Relaxed structures from a DFT study of Ru(chd) adsorbed on Al-terminated RuAl(100) precovered with 9.3 Al per nm²

They can include metastable forms and reference structures, such as a clean host or a free molecule. Learned potentials proposed many of the starting structures, and made any amorphous part.

A slab (Al58C6H8Ru37), relaxed in rev-vdW-DF2 with the first 48 atoms held:
109
Lattice="10.7907 0 0 -4.1503 9.9606 0 0 0 27.5" pbc="T T F"
Al 0 0 6
Al 4.15 0.83 6
Al 8.3 1.66 6
Al 1.66 2.49 6
Al 5.81 3.32 6
Al -0.83 4.15 6
Al 3.32 4.98 6
Al 7.471 5.81 6
Al 0.83 6.64 6
Al 4.98 7.471 6
Al -1.66 8.3 6
Al 2.49 9.131 6
Ru 2.075 0.415 7.496
Ru 6.225 1.245 7.496
Ru -0.415 2.075 7.496
Ru 3.735 2.905 7.496
Ru 7.886 3.735 7.496
Ru 1.245 4.565 7.496
Ru 5.395 5.395 7.496
Ru -1.245 6.225 7.496
Ru 2.905 7.056 7.496
Ru 7.055 7.886 7.496
Ru 0.415 8.716 7.496
Ru 4.565 9.546 7.496
Al 0 0 8.993
Al 4.15 0.83 8.993
Al 8.3 1.66 8.993
Al 1.66 2.49 8.993
Al 5.81 3.32 8.993
Al -0.83 4.15 8.993
Al 3.32 4.98 8.993
Al 7.471 5.81 8.993
Al 0.83 6.64 8.993
Al 4.98 7.471 8.993
Al -1.66 8.3 8.993
Al 2.49 9.131 8.993
Ru 2.075 0.415 10.489
Ru 6.225 1.245 10.489
Ru -0.415 2.075 10.489
Ru 3.735 2.905 10.489
Ru 7.886 3.735 10.489
Ru 1.245 4.565 10.489
Ru 5.395 5.395 10.489
Ru -1.245 6.225 10.489
Ru 2.905 7.056 10.489
Ru 7.055 7.886 10.489
Ru 0.415 8.716 10.489
Ru 4.565 9.546 10.489
Al 0.027 0.003 11.97
Al 4.149 0.829 12.009
Al 8.277 1.662 11.971
Al 1.663 2.472 11.982
Al 5.799 3.31 11.985
Al -0.833 4.139 11.963
Al 3.321 4.968 11.967
Al 7.472 5.808 11.964
Al 0.829 6.653 11.968
Al 4.982 7.479 11.957
Al -1.646 8.312 11.985
Al 2.483 9.148 11.981
Ru -0.435 2.057 13.481
Ru 7.89 3.712 13.523
Ru 1.242 4.559 13.5
Ru 5.39 5.429 13.496
Ru -1.238 6.192 13.496
Ru 2.911 7.064 13.491
Ru 7.049 7.908 13.504
Ru 4.587 9.562 13.469
Ru 2.075 0.412 13.583
Ru 6.226 1.248 13.573
Ru 3.705 2.888 13.55
Ru 0.443 8.735 13.563
Al 5.772 3.369 14.784
Al -0.819 4.094 14.839
Al 3.326 4.989 14.789
Al 7.471 5.817 14.763
Al 0.828 6.633 14.789
Al 4.971 7.529 14.834
Al -1.637 8.248 14.783
Al 10.757 0.031 14.9
Al 8.337 1.615 14.9
Al 1.581 2.479 14.866
Al 2.574 9.139 14.865
Al 4.157 0.841 15.018
Al 7.79 3.762 16.602
Al 5.389 5.465 16.637
Al -1.242 6.158 16.64
Al 7.134 7.86 16.615
Al 2.03 0.201 16.732
Al 6.302 1.432 16.716
Al 1.28 4.599 16.657
Al 2.872 7.024 16.664
Al 0.496 8.603 16.749
Al 3.587 3.007 16.779
Ru 4.185 0.862 17.772
H 6.718 0.291 19.293
C 5.782 0.853 19.401
H 2.496 2.689 19.434
H 6.683 2.816 19.423
C 3.46 2.168 19.488
H 4.673 3.955 19.52
C 4.634 0.067 19.762
C 3.393 0.77 19.809
H 2.457 0.255 20.03
C 5.94 2.24 20.002
H 0.538 8.955 19.953
C 4.599 2.996 20.059
H 6.364 2.135 21.018
H 4.352 3.253 21.106

A slab (Al58C6H8Ru37), relaxed in rev-vdW-DF2 with the first 48 atoms held:
109
Lattice="10.7907 0 0 -4.1503 9.9606 0 0 0 27.5" pbc="T T F"
Al 0 0 6
Al 4.15 0.83 6
Al 8.3 1.66 6
Al 1.66 2.49 6
Al 5.81 3.32 6
Al -0.83 4.15 6
Al 3.32 4.98 6
Al 7.471 5.81 6
Al 0.83 6.64 6
Al 4.98 7.471 6
Al -1.66 8.3 6
Al 2.49 9.131 6
Ru 2.075 0.415 7.496
Ru 6.225 1.245 7.496
Ru -0.415 2.075 7.496
Ru 3.735 2.905 7.496
Ru 7.886 3.735 7.496
Ru 1.245 4.565 7.496
Ru 5.395 5.395 7.496
Ru -1.245 6.225 7.496
Ru 2.905 7.056 7.496
Ru 7.055 7.886 7.496
Ru 0.415 8.716 7.496
Ru 4.565 9.546 7.496
Al 0 0 8.993
Al 4.15 0.83 8.993
Al 8.3 1.66 8.993
Al 1.66 2.49 8.993
Al 5.81 3.32 8.993
Al -0.83 4.15 8.993
Al 3.32 4.98 8.993
Al 7.471 5.81 8.993
Al 0.83 6.64 8.993
Al 4.98 7.471 8.993
Al -1.66 8.3 8.993
Al 2.49 9.131 8.993
Ru 2.075 0.415 10.489
Ru 6.225 1.245 10.489
Ru -0.415 2.075 10.489
Ru 3.735 2.905 10.489
Ru 7.886 3.735 10.489
Ru 1.245 4.565 10.489
Ru 5.395 5.395 10.489
Ru -1.245 6.225 10.489
Ru 2.905 7.056 10.489
Ru 7.055 7.886 10.489
Ru 0.415 8.716 10.489
Ru 4.565 9.546 10.489
Al 4.155 0.843 11.967
Al 8.298 1.661 11.96
Al 1.658 2.507 11.977
Al 5.798 3.328 11.978
Al -0.814 4.146 11.98
Al 3.299 4.995 12.006
Al 7.461 5.801 11.967
Al 0.847 6.629 11.993
Al 4.964 7.466 11.977
Al -1.646 8.291 11.966
Al 2.501 9.118 11.98
Al -4.14 9.954 11.956
Ru 2.075 0.406 13.496
Ru 6.253 1.25 13.513
Ru -0.413 2.051 13.475
Ru 3.697 2.918 13.527
Ru 7.892 3.708 13.514
Ru 5.369 5.425 13.526
Ru -1.252 6.187 13.515
Ru 7.064 7.89 13.496
Ru 0.448 8.738 13.516
Ru 4.589 9.553 13.475
Ru 1.243 4.558 13.608
Ru 2.912 7.061 13.607
Al 4.152 0.86 14.771
Al 5.767 3.349 14.772
Al 7.444 5.798 14.771
Al 0.782 6.674 14.807
Al -1.646 8.291 14.761
Al 10.778 0.009 14.855
Al 8.363 1.618 14.875
Al 1.608 2.436 14.873
Al -0.841 4.063 14.87
Al 5.011 7.539 14.874
Al 2.566 9.174 14.87
Al 3.356 4.957 15.013
Al 6.205 1.387 16.601
Al 7.747 3.699 16.599
Al -1.293 6.167 16.627
Al 0.451 8.783 16.628
Al 2.108 0.337 16.666
Al 1.138 4.718 16.708
Al 2.726 7.096 16.712
Al 7.141 7.886 16.667
Al 3.673 2.757 16.788
Al 5.51 5.505 16.786
Ru 3.356 4.958 17.792
H 2.599 2.524 19.376
C 3.263 3.395 19.441
H 6.461 4.141 19.39
C 4.829 5.558 19.424
H 5.447 6.463 19.362
H 5.109 2.266 19.451
C 2.624 4.628 19.821
C 3.46 5.781 19.812
C 4.644 3.097 20.009
C 5.552 4.34 19.982
H 3.067 6.772 20.044
H 1.561 4.696 20.057
H 4.522 2.737 21.047
H 5.9 4.58 21.004

A slab (Al58C6H8Ru37), relaxed in rev-vdW-DF2 with the first 48 atoms held:
109
Lattice="10.7907 0 0 -4.1503 9.9606 0 0 0 27.5" pbc="T T F"
Al 0 0 6
Al 4.15 0.83 6
Al 8.3 1.66 6
Al 1.66 2.49 6
Al 5.81 3.32 6
Al -0.83 4.15 6
Al 3.32 4.98 6
Al 7.471 5.81 6
Al 0.83 6.64 6
Al 4.98 7.471 6
Al -1.66 8.3 6
Al 2.49 9.131 6
Ru 2.075 0.415 7.496
Ru 6.225 1.245 7.496
Ru -0.415 2.075 7.496
Ru 3.735 2.905 7.496
Ru 7.886 3.735 7.496
Ru 1.245 4.565 7.496
Ru 5.395 5.395 7.496
Ru -1.245 6.225 7.496
Ru 2.905 7.056 7.496
Ru 7.055 7.886 7.496
Ru 0.415 8.716 7.496
Ru 4.565 9.546 7.496
Al 0 0 8.993
Al 4.15 0.83 8.993
Al 8.3 1.66 8.993
Al 1.66 2.49 8.993
Al 5.81 3.32 8.993
Al -0.83 4.15 8.993
Al 3.32 4.98 8.993
Al 7.471 5.81 8.993
Al 0.83 6.64 8.993
Al 4.98 7.471 8.993
Al -1.66 8.3 8.993
Al 2.49 9.131 8.993
Ru 2.075 0.415 10.489
Ru 6.225 1.245 10.489
Ru -0.415 2.075 10.489
Ru 3.735 2.905 10.489
Ru 7.886 3.735 10.489
Ru 1.245 4.565 10.489
Ru 5.395 5.395 10.489
Ru -1.245 6.225 10.489
Ru 2.905 7.056 10.489
Ru 7.055 7.886 10.489
Ru 0.415 8.716 10.489
Ru 4.565 9.546 10.489
Al 4.149 0.832 12.01
Al 8.274 1.661 11.969
Al 1.667 2.471 11.981
Al 5.796 3.31 11.986
Al -0.836 4.143 11.96
Al 3.323 4.966 11.968
Al 7.471 5.81 11.966
Al 0.827 6.652 11.966
Al 4.984 7.48 11.96
Al -1.649 8.312 11.986
Al 2.485 9.147 11.98
Al -4.124 9.959 11.971
Ru -0.438 2.057 13.467
Ru 7.888 3.714 13.521
Ru 1.239 4.557 13.486
Ru 5.389 5.43 13.498
Ru -1.24 6.193 13.503
Ru 2.911 7.059 13.492
Ru 7.052 7.908 13.517
Ru 0.444 8.733 13.55
Ru 4.585 9.561 13.473
Ru 2.074 0.413 13.587
Ru 6.227 1.25 13.574
Ru 3.703 2.886 13.566
Al 5.776 3.373 14.788
Al -0.819 4.09 14.834
Al 3.319 4.987 14.793
Al 7.468 5.815 14.772
Al 0.83 6.633 14.783
Al 4.97 7.528 14.837
Al -1.625 8.254 14.789
Al 10.749 0.039 14.897
Al 8.338 1.621 14.896
Al 1.566 2.487 14.862
Al 2.568 9.137 14.858
Al 4.166 0.823 15.016
Al 7.799 3.76 16.604
Al -1.233 6.16 16.634
Al 2.872 7.021 16.65
Al 7.149 7.878 16.619
Al 2.01 0.265 16.708
Al 6.295 1.453 16.726
Al 1.267 4.605 16.658
Al 5.383 5.471 16.652
Al 3.572 2.989 16.759
Al 0.521 8.596 16.758
Ru 4.194 0.807 17.771
H 7.249 0.126 19.413
C 5.57 1.482 19.444
H 6.153 2.408 19.375
H -0.682 8.323 19.35
C -0.056 9.22 19.436
H 1.824 8.158 19.504
C 3.394 0.468 19.78
C 4.186 1.653 19.793
C 6.336 0.294 20.007
H 2.323 0.496 19.984
H 3.746 2.629 20.006
C 1.32 8.981 20.037
H 6.676 0.546 21.028
H 1.188 8.634 21.079

A slab (Al58C6H8Ru37), relaxed in rev-vdW-DF2 with the first 48 atoms held:
109
Lattice="10.7907 0 0 -4.1503 9.9606 0 0 0 27.5" pbc="T T F"
Al 0 0 6
Al 4.15 0.83 6
Al 8.3 1.66 6
Al 1.66 2.49 6
Al 5.81 3.32 6
Al -0.83 4.15 6
Al 3.32 4.98 6
Al 7.471 5.81 6
Al 0.83 6.64 6
Al 4.98 7.471 6
Al -1.66 8.3 6
Al 2.49 9.131 6
Ru 2.075 0.415 7.496
Ru 6.225 1.245 7.496
Ru -0.415 2.075 7.496
Ru 3.735 2.905 7.496
Ru 7.886 3.735 7.496
Ru 1.245 4.565 7.496
Ru 5.395 5.395 7.496
Ru -1.245 6.225 7.496
Ru 2.905 7.056 7.496
Ru 7.055 7.886 7.496
Ru 0.415 8.716 7.496
Ru 4.565 9.546 7.496
Al 0 0 8.993
Al 4.15 0.83 8.993
Al 8.3 1.66 8.993
Al 1.66 2.49 8.993
Al 5.81 3.32 8.993
Al -0.83 4.15 8.993
Al 3.32 4.98 8.993
Al 7.471 5.81 8.993
Al 0.83 6.64 8.993
Al 4.98 7.471 8.993
Al -1.66 8.3 8.993
Al 2.49 9.131 8.993
Ru 2.075 0.415 10.489
Ru 6.225 1.245 10.489
Ru -0.415 2.075 10.489
Ru 3.735 2.905 10.489
Ru 7.886 3.735 10.489
Ru 1.245 4.565 10.489
Ru 5.395 5.395 10.489
Ru -1.245 6.225 10.489
Ru 2.905 7.056 10.489
Ru 7.055 7.886 10.489
Ru 0.415 8.716 10.489
Ru 4.565 9.546 10.489
Al 4.157 0.841 11.97
Al 8.295 1.662 11.96
Al 1.66 2.505 11.977
Al 5.798 3.328 11.979
Al -0.814 4.146 11.979
Al 3.301 4.993 12.006
Al 7.461 5.799 11.966
Al 0.847 6.63 11.992
Al 4.964 7.466 11.976
Al -1.641 8.29 11.965
Al 2.498 9.119 11.982
Al -4.142 9.954 11.954
Ru 2.074 0.4 13.489
Ru 6.251 1.253 13.516
Ru -0.416 2.05 13.471
Ru 3.697 2.916 13.537
Ru 7.893 3.71 13.517
Ru 5.372 5.425 13.528
Ru -1.252 6.186 13.514
Ru 7.066 7.891 13.486
Ru 0.45 8.737 13.532
Ru 4.587 9.554 13.477
Ru 1.247 4.554 13.608
Ru 2.912 7.063 13.606
Al 4.147 0.859 14.778
Al 5.772 3.347 14.772
Al 7.448 5.806 14.769
Al 0.781 6.661 14.8
Al -1.65 8.286 14.763
Al 10.778 0.008 14.851
Al 8.358 1.621 14.874
Al 1.601 2.422 14.864
Al -0.838 4.062 14.865
Al 5.018 7.538 14.865
Al 2.572 9.18 14.874
Al 3.36 4.968 15.007
Al 6.195 1.392 16.628
Al 7.755 3.701 16.604
Al -1.281 6.154 16.642
Al 0.458 8.76 16.62
Al 2.108 0.319 16.672
Al 1.155 4.663 16.694
Al 2.715 7.099 16.693
Al 7.15 7.882 16.671
Al 3.663 2.76 16.764
Al 5.526 5.465 16.766
Ru 3.356 5.009 17.783
H 5.81 4.091 19.255
C 4.959 4.771 19.389
H 4.324 7.937 19.359
C 2.835 6.385 19.515
H 6.177 6.555 19.546
H 1.949 7.03 19.484
C 3.718 4.141 19.755
C 2.591 5.01 19.839
H 3.628 3.069 19.943
C 5.298 6.104 20.038
C 4.1 7.072 20.003
H 1.595 4.627 20.065
H 3.913 7.481 21.014
H 5.601 5.91 21.084

A slab (Al58C6H8Ru37), relaxed in rev-vdW-DF2 with the first 48 atoms held:
109
Lattice="10.7907 0 0 -4.1503 9.9606 0 0 0 27.5" pbc="T T F"
Al 0 0 6
Al 4.15 0.83 6
Al 8.3 1.66 6
Al 1.66 2.49 6
Al 5.81 3.32 6
Al -0.83 4.15 6
Al 3.32 4.98 6
Al 7.471 5.81 6
Al 0.83 6.64 6
Al 4.98 7.471 6
Al -1.66 8.3 6
Al 2.49 9.131 6
Ru 2.075 0.415 7.496
Ru 6.225 1.245 7.496
Ru -0.415 2.075 7.496
Ru 3.735 2.905 7.496
Ru 7.886 3.735 7.496
Ru 1.245 4.565 7.496
Ru 5.395 5.395 7.496
Ru -1.245 6.225 7.496
Ru 2.905 7.056 7.496
Ru 7.055 7.886 7.496
Ru 0.415 8.716 7.496
Ru 4.565 9.546 7.496
Al 0 0 8.993
Al 4.15 0.83 8.993
Al 8.3 1.66 8.993
Al 1.66 2.49 8.993
Al 5.81 3.32 8.993
Al -0.83 4.15 8.993
Al 3.32 4.98 8.993
Al 7.471 5.81 8.993
Al 0.83 6.64 8.993
Al 4.98 7.471 8.993
Al -1.66 8.3 8.993
Al 2.49 9.131 8.993
Ru 2.075 0.415 10.489
Ru 6.225 1.245 10.489
Ru -0.415 2.075 10.489
Ru 3.735 2.905 10.489
Ru 7.886 3.735 10.489
Ru 1.245 4.565 10.489
Ru 5.395 5.395 10.489
Ru -1.245 6.225 10.489
Ru 2.905 7.056 10.489
Ru 7.055 7.886 10.489
Ru 0.415 8.716 10.489
Ru 4.565 9.546 10.489
Al 4.151 0.831 12.009
Al 8.274 1.657 11.97
Al 1.668 2.472 11.981
Al 5.797 3.308 11.985
Al -0.832 4.142 11.957
Al 3.322 4.968 11.969
Al 7.469 5.813 11.964
Al 0.83 6.652 11.967
Al 4.983 7.481 11.963
Al -1.649 8.31 11.985
Al 2.488 9.149 11.982
Al -4.127 9.959 11.971
Ru -0.437 2.059 13.47
Ru 7.892 3.713 13.504
Ru 1.24 4.557 13.492
Ru 5.389 5.428 13.496
Ru -1.24 6.191 13.495
Ru 2.909 7.061 13.5
Ru 7.051 7.909 13.523
Ru 4.586 9.564 13.481
Ru 2.074 0.411 13.573
Ru 6.226 1.248 13.584
Ru 3.707 2.885 13.563
Ru 0.446 8.732 13.55
Al 5.787 3.373 14.783
Al -0.82 4.092 14.834
Al 3.323 4.987 14.79
Al 7.471 5.804 14.763
Al 0.824 6.631 14.789
Al 4.97 7.527 14.839
Al -1.621 8.252 14.784
Al 10.755 0.045 14.9
Al 8.335 1.629 14.9
Al 1.577 2.481 14.865
Al 2.57 9.141 14.866
Al 4.144 0.818 15.018
Al 7.807 3.761 16.614
Al 5.393 5.462 16.64
Al -1.238 6.156 16.637
Al 7.151 7.859 16.602
Al 2 0.226 16.718
Al 6.271 1.46 16.729
Al 1.279 4.596 16.665
Al 2.871 7.02 16.657
Al 3.653 3.015 16.752
Al 0.565 8.611 16.776
Ru 4.119 0.795 17.772
H 1.582 1.318 19.308
C 2.528 0.771 19.407
H -2.484 8.752 19.412
H 1.693 8.95 19.418
H -0.457 7.644 19.525
C 0.722 9.455 19.48
C 4.918 0.893 19.805
C 3.665 1.574 19.767
H 5.846 1.422 20.023
H 3.594 2.645 19.962
C -1.755 9.338 19.998
C -0.4 8.608 20.058
H -2.186 9.427 21.013
H -0.146 8.363 21.106
